Relaxed structures from a DFT study of Zr on Sn's site in SnO2 (P42/mnm)

They can include metastable forms, forms that only their symmetry keeps from distorting, and reference structures, such as a clean host or a free molecule. Many lattices were held, and may come from another functional. Learned potentials proposed many of the starting structures, and made any amorphous part.

A supercell with the defect (80 O, 39 Sn and 1 Zr atoms), relaxed in r2SCAN:
120
Lattice="9.5191 -4.7596 -6.4013 -4.7596 -9.5191 6.4013 -9.5191 4.7596 -6.4013" pbc="T T T"
O 0.934 -0.933 -11.177
O 1.465 -3.312 -9.597
O -1.457 -1.457 -9.607
Sn 0 0 -9.588
O -3.316 1.459 -9.599
O -3.836 -5.684 -8.002
O -0.92 -3.83 -8.003
O 3.839 -3.836 -8
Sn -2.378 -2.381 -8.002
Sn 2.386 -2.378 -8.001
O -3.834 -0.926 -8.002
O 0.928 -0.926 -7.995
O -5.685 0.921 -8
O -3.284 -8.043 -6.401
O -1.442 -6.197 -6.401
O 3.305 -6.215 -6.401
Sn -4.76 -4.76 -6.401
Sn 0.008 -4.751 -6.401
Sn 4.761 -4.762 -6.401
O -3.304 -3.306 -6.401
O 1.463 -3.303 -6.401
O 6.222 -3.311 -6.401
O -6.213 -1.458 -6.401
O -1.455 -1.456 -6.401
Sn -4.759 -0.005 -6.401
Sn 0 0 -6.401
O -8.068 1.463 -6.401
O -3.31 1.454 -6.401
O -5.693 -8.586 -4.776
O -0.925 -8.592 -4.8
O 3.832 -8.596 -4.8
Sn 7.126 -7.154 -4.801
Sn -7.145 -7.137 -4.795
Sn -2.367 -7.125 -4.801
Sn 2.38 -7.139 -4.801
O -3.836 -5.685 -4.8
O 0.928 -5.683 -4.8
O 5.684 -5.688 -4.8
O -5.687 -3.837 -4.802
O -0.919 -3.83 -4.799
O 3.839 -3.836 -4.803
Sn -7.139 -2.38 -4.801
Sn -2.378 -2.38 -4.8
Sn 2.387 -2.379 -4.802
O -8.592 -0.923 -4.802
O -3.834 -0.926 -4.8
O 0.928 -0.926 -4.808
O -5.685 0.921 -4.803
Sn -7.134 2.377 -4.795
O -1.443 -10.979 -3.197
Sn 0.002 -9.518 -3.201
Sn 4.755 -9.522 -3.201
O -3.303 -8.062 -3.205
O 1.454 -8.062 -3.2
O 6.211 -8.07 -3.197
O -6.225 -6.208 -3.196
O -1.452 -6.209 -3.197
O 3.306 -6.217 -3.2
Sn -9.518 -4.758 -3.2
Sn -4.764 -4.763 -3.201
Sn 0.005 -4.757 -3.201
Sn 4.758 -4.762 -3.201
O -8.065 -3.303 -3.201
O -3.308 -3.31 -3.205
O 1.465 -3.312 -3.206
O -6.214 -1.457 -3.201
O -1.457 -1.457 -3.196
O -10.971 -1.449 -3.204
Sn -9.514 0.003 -3.201
Sn -4.761 -0.002 -3.201
Sn 0 0 -3.215
O -3.316 1.46 -3.204
Sn 2.374 -11.896 -1.606
O 0.926 -10.44 -1.598
O -5.687 -8.593 -1.594
O -0.926 -8.593 -1.601
O 3.832 -8.597 -1.599
Sn -7.146 -7.141 -1.6
Sn -2.381 -7.139 -1.601
Sn 2.38 -7.139 -1.6
O -8.598 -5.684 -1.598
O -3.84 -5.689 -1.602
O 0.927 -5.682 -1.599
O -10.444 -3.832 -1.601
O -5.687 -3.836 -1.601
O -0.924 -3.834 -1.601
Sn -11.886 -2.365 -1.6
Sn -7.139 -2.38 -1.6
Sn -2.393 -2.395 -1.6
Sn 2.385 -2.383 -1.606
O -8.592 -0.924 -1.601
O -3.835 -0.928 -1.601
O 0.934 -0.934 -1.626
O -1.449 -10.974 0
O 3.309 -10.983 0
Sn -0.001 -9.515 0
O -3.305 -8.064 0
O 1.453 -8.061 0
O -10.981 -6.209 0
O -6.222 -6.217 0
O -1.456 -6.213 0
Sn -9.521 -4.757 0
Sn -4.768 -4.768 0
Sn 0 -4.759 0
O -8.065 -3.304 0
O -3.318 -3.322 0
O -1.476 -1.476 0
Zr 0 0 0
O 0.926 -10.44 1.598
O -5.688 -8.593 1.594
O -0.926 -8.593 1.601
Sn -7.146 -7.141 1.599
Sn -2.381 -7.139 1.601
O -8.598 -5.683 1.599
O -3.84 -5.689 1.602
O -0.924 -3.835 1.601
O -1.444 -10.979 3.197
O -3.303 -8.062 3.205
O -6.224 -6.208 3.196
O -5.693 -8.587 4.775
